Relaxed structures: Fd-3m Si(100) on C2/m As2Te3(001)

6 cells of Si(100) on 3 of As2Te3(001), with [01-1] along [1-10]; the film is strained by +2.8% and −2.8% in the plane and +0.2% along its normal. The learned potential PET-MAD placed the film on the substrate, for up to three pairs of terminations. DFT then relaxed up to 6 Å on each side of the interface, with the rest of the substrate held and the rest of the film rigid, and the same atoms of each slab alone.

The strained slab of Fd-3m Si(100) alone (H12Si102), relaxed in r2SCAN+rVV10:
114
Lattice="2.0108 7.3267 0 -12.0649 0 0 0 0 38.4" pbc="T T F"
Si -1.318 0.835 7.618
Si -2.806 5.31 7.571
Si -7.053 3.133 8.189
Si -6.043 6.787 8.169
Si -3.451 1.542 8.342
Si -0.667 4.592 8.353
Si -3.777 3.732 9.047
Si -8.599 1.521 9.066
Si -0.315 2.415 9.074
Si -7.603 5.203 9.059
Si 0.724 6.287 9.113
Si -2.835 7.172 9.078
Si -5.725 4.192 10.347
Si -6.729 0.518 10.361
Si -10.481 1.937 10.419
Si -9.478 5.615 10.42
Si -2.05 3.091 10.561
Si -1.06 6.749 10.585
Si -10.967 0.09 11.821
Si -6.288 2.399 11.786
Si -9.97 3.756 11.807
Si -5.292 6.06 11.796
Si -2.576 1.262 11.91
Si -1.591 4.925 11.916
Si -0.752 0.641 13.186
Si -4.438 1.862 13.186
Si -8.125 3.083 13.186
Si 0.254 4.304 13.186
Si -3.433 5.525 13.186
Si -7.119 6.746 13.186
Si -4.941 0.031 14.561
Si -8.627 1.252 14.561
Si -0.249 2.473 14.561
Si -3.935 3.694 14.561
Si -7.622 4.915 14.561
Si 0.756 6.136 14.561
Si -6.784 0.641 15.906
Si -10.471 1.862 15.906
Si -2.092 3.083 15.906
Si -5.779 4.304 15.906
Si -9.465 5.525 15.906
Si -1.087 6.746 15.906
Si -10.973 0.031 17.281
Si -2.595 1.252 17.281
Si -6.281 2.473 17.281
Si -9.968 3.694 17.281
Si -1.589 4.915 17.281
Si -5.276 6.136 17.281
Si -0.752 0.641 18.626
Si -4.438 1.862 18.626
Si -8.125 3.083 18.626
Si 0.254 4.304 18.626
Si -3.433 5.525 18.626
Si -7.119 6.746 18.626
Si -4.941 0.031 20.001
Si -8.627 1.252 20.001
Si -0.249 2.473 20.001
Si -3.935 3.694 20.001
Si -7.622 4.915 20.001
Si 0.756 6.136 20.001
Si -6.784 0.641 21.345
Si -10.471 1.862 21.345
Si -2.092 3.083 21.345
Si -5.779 4.304 21.345
Si -9.465 5.525 21.345
Si -1.087 6.746 21.345
Si -10.973 0.031 22.721
Si -2.595 1.252 22.721
Si -6.281 2.473 22.721
Si -9.968 3.694 22.721
Si -1.589 4.915 22.721
Si -5.276 6.136 22.721
Si -0.752 0.641 24.065
Si -4.438 1.862 24.065
Si -8.125 3.083 24.065
Si 0.254 4.304 24.065
Si -3.433 5.525 24.065
Si -7.119 6.746 24.065
Si -4.94 0.032 25.436
Si -8.626 1.253 25.436
Si -0.248 2.474 25.436
Si -3.935 3.695 25.436
Si -7.621 4.916 25.436
Si 0.757 6.137 25.436
Si -6.79 0.625 26.779
Si -10.477 1.847 26.779
Si -2.099 3.068 26.779
Si -5.785 4.289 26.779
Si -9.472 5.51 26.779
Si -1.093 6.731 26.779
Si -10.979 0.013 28.152
Si -2.6 1.234 28.152
Si -6.287 2.455 28.152
Si -9.973 3.676 28.152
Si -1.595 4.897 28.152
Si -5.282 6.118 28.152
Si -0.657 0.923 29.43
Si -4.343 2.144 29.43
Si -8.03 3.365 29.43
Si 0.348 4.586 29.43
Si -3.338 5.808 29.43
Si -7.024 7.029 29.43
H -8.561 1.093 29.648
H -0.182 2.314 29.648
H -3.869 3.535 29.648
H -7.555 4.756 29.648
H 0.823 5.977 29.648
H -2.863 7.199 29.648
H -0.855 0.41 30.809
H -4.542 1.631 30.809
H -8.228 2.852 30.809
H 0.15 4.073 30.809
H -3.536 5.294 30.809
H -7.223 6.515 30.809
